Relaxed structures: Fm-3m HfN(100) on Im-3m Mo(100)

5 cells of HfN(100) on 5 of Mo(100), with [03-1] along [02-1]; the film is strained by −1.4% and −1.4% in the plane and +0.6% along its normal. The learned potential PET-MAD placed the film on the substrate, for up to three pairs of terminations. DFT then relaxed up to 6 Å on each side of the interface, with the rest of the substrate held and the rest of the film rigid, and the same atoms of each slab alone.

The interface (30 Hf, 40 Mo and 30 N atoms), relaxed in r2SCAN+rVV10:
100
Lattice="3.1488 6.2976 0 -6.2976 3.1488 0 0 0 38.4" pbc="T T F"
Mo -1.565 1.579 6.878
Mo -4.713 4.728 6.878
Mo -1.565 4.728 6.878
Mo 1.584 4.728 6.878
Mo -1.565 7.877 6.878
Mo -6.295 3.149 8.231
Mo -3.146 3.149 8.231
Mo 0.003 3.149 8.231
Mo -3.146 6.298 8.231
Mo 0.003 6.298 8.231
Mo -1.572 1.576 9.891
Mo -4.721 4.724 9.891
Mo -1.572 4.724 9.891
Mo 1.577 4.724 9.891
Mo -1.572 7.873 9.891
Mo 0 0 11.424
Mo -3.149 3.149 11.424
Mo 0 3.149 11.424
Mo -3.149 6.298 11.424
Mo 0 6.298 11.424
Mo -1.582 1.571 13.031
Mo -4.719 4.716 13.031
Mo -1.578 4.732 13.031
Mo 1.583 4.728 13.031
Mo -1.574 7.873 13.068
Mo 0 3.149 14.488
Mo -3.157 3.136 14.564
Mo -3.14 6.311 14.565
Mo -0.013 6.306 14.565
Mo -3.135 9.438 14.565
Mo -1.614 1.549 16.156
Mo -4.697 4.685 16.156
Mo 1.614 4.749 16.156
Mo -1.599 4.764 16.156
Mo -1.574 7.873 16.3
Mo 0 3.148 17.285
Mo 0.028 0.188 17.686
Mo -2.961 3.126 17.685
Mo -0.023 6.111 17.688
Mo -3.336 6.326 17.688
Hf -2.506 1.285 19.923
Hf -4.424 3.792 19.924
Hf -1.866 5.667 19.925
Hf -3.781 8.173 19.926
Hf 0.005 3.156 19.969
N -0.307 0.926 20.068
N -2.225 3.467 20.069
N 0.316 5.384 20.069
N -4.064 5.992 20.068
N -1.57 7.878 20.292
N 0.005 3.155 22.246
Hf -0.302 0.937 22.322
N -2.502 1.266 22.273
Hf -2.213 3.462 22.322
N -4.404 3.797 22.273
N 2.511 5.044 22.274
Hf 0.311 5.373 22.322
N -1.884 5.662 22.274
Hf -4.075 5.997 22.322
Hf -1.569 7.878 22.348
N -0.312 0.955 24.624
Hf -2.516 1.262 24.589
Hf 0.005 3.155 24.574
N -2.195 3.472 24.624
Hf -4.4 3.783 24.589
N 0.322 5.354 24.624
Hf -1.888 5.676 24.589
N -4.093 5.987 24.624
Hf -3.772 8.196 24.589
N -1.57 7.878 24.666
Hf -0.31 0.951 26.884
N -2.514 1.266 26.884
N 0.005 3.155 26.884
Hf -2.199 3.47 26.884
N -4.403 3.785 26.884
Hf 0.32 5.359 26.884
N -1.884 5.674 26.884
Hf -4.088 5.989 26.884
Hf -1.569 7.878 26.884
N -3.773 8.193 26.884
Hf -2.513 1.264 29.145
Hf 0.006 3.154 29.145
Hf -4.403 3.784 29.145
Hf -1.884 5.673 29.145
Hf -3.773 8.192 29.145
N -0.308 0.95 29.159
N -2.197 3.469 29.159
N 0.322 5.358 29.159
N -4.087 5.988 29.159
N -1.568 7.877 29.159
Hf -0.306 0.951 31.312
Hf -2.195 3.47 31.312
Hf 0.324 5.359 31.312
Hf -4.085 5.989 31.312
Hf -1.566 7.878 31.312
N -2.51 1.266 31.529
N 0.009 3.155 31.529
N -4.4 3.785 31.529
N -1.881 5.674 31.529
N -3.77 8.193 31.529

The strained slab of Fm-3m HfN(100) alone (30 Hf and 30 N atoms), relaxed in r2SCAN+rVV10:
60
Lattice="3.1488 6.2976 0 -6.2976 3.1488 0 0 0 25.6" pbc="T T F"
N -0.308 0.953 7.086
N -2.198 3.472 7.086
N 0.322 5.361 7.086
N -4.087 5.991 7.086
N -1.568 7.88 7.086
Hf -2.513 1.267 7.223
Hf 0.007 3.157 7.223
Hf -4.402 3.787 7.223
Hf -1.883 5.676 7.223
Hf -3.772 8.195 7.223
N -2.512 1.268 9.324
N 0.007 3.157 9.324
N -4.401 3.787 9.324
N -1.882 5.676 9.324
N -3.772 8.195 9.324
Hf -0.308 0.953 9.46
Hf -2.197 3.472 9.46
Hf 0.322 5.361 9.46
Hf -4.087 5.991 9.46
Hf -1.568 7.88 9.46
Hf -2.512 1.268 11.614
Hf 0.007 3.158 11.614
Hf -4.401 3.787 11.614
Hf -1.882 5.677 11.614
Hf -3.771 8.196 11.614
N -0.308 0.953 11.729
N -2.197 3.472 11.729
N 0.322 5.362 11.729
N -4.086 5.992 11.729
N -1.567 7.881 11.729
Hf -0.307 0.954 13.929
N -2.512 1.268 13.929
N 0.007 3.158 13.929
Hf -2.197 3.473 13.929
N -4.401 3.787 13.929
Hf 0.322 5.362 13.929
N -1.882 5.677 13.929
Hf -4.086 5.992 13.929
Hf -1.567 7.881 13.929
N -3.771 8.196 13.929
N -0.306 0.953 16.204
Hf -2.511 1.267 16.19
Hf 0.008 3.157 16.19
N -2.195 3.472 16.204
Hf -4.4 3.786 16.19
N 0.324 5.361 16.204
Hf -1.881 5.676 16.19
N -4.084 5.991 16.204
N -1.565 7.88 16.204
Hf -3.771 8.195 16.19
Hf -0.304 0.954 18.357
Hf -2.193 3.473 18.357
Hf 0.326 5.362 18.357
Hf -4.082 5.992 18.357
Hf -1.563 7.881 18.357
N -2.508 1.269 18.574
N 0.011 3.158 18.574
N -4.397 3.788 18.574
N -1.878 5.677 18.574
N -3.768 8.196 18.574
